Relaxed structures: F-43m GaP(110) on R3m BaTiO3(11-20)

1 cell of GaP(110) on 1 of BaTiO3(11-20), with [1-10] along [1-10-1]; the film is strained by +4.3% and +4.0% in the plane and −1.8% along its normal. The learned potential PET-MAD placed the film on the substrate, for up to three pairs of terminations. DFT then relaxed up to 6 Å on each side of the interface, with the rest of the substrate held and the rest of the film rigid, and the same atoms of each slab alone.

The strained slab of F-43m GaP(110) alone (10 Ga and 10 P atoms), relaxed in r2SCAN+rVV10:
20
Lattice="4.0016 0 0 0.0153 5.6645 0 0 0 30.72" pbc="T T F"
P 3.923 1.687 6.733
Ga 1.925 2.806 7.305
Ga 3.927 0.347 8.701
P 1.936 4.645 8.755
P 3.931 1.78 10.635
Ga 1.935 3.173 10.661
Ga 3.926 0.352 12.53
P 1.937 4.633 12.53
P 3.93 1.801 14.418
Ga 1.933 3.184 14.417
Ga 3.926 0.352 16.305
P 1.937 4.633 16.305
P 3.93 1.801 18.192
Ga 1.933 3.184 18.192
Ga 3.921 0.339 20.06
P 1.933 4.612 20.086
P 3.924 1.811 21.965
Ga 1.925 3.179 22.021
Ga 3.936 5.634 23.415
P 1.933 4.517 23.987
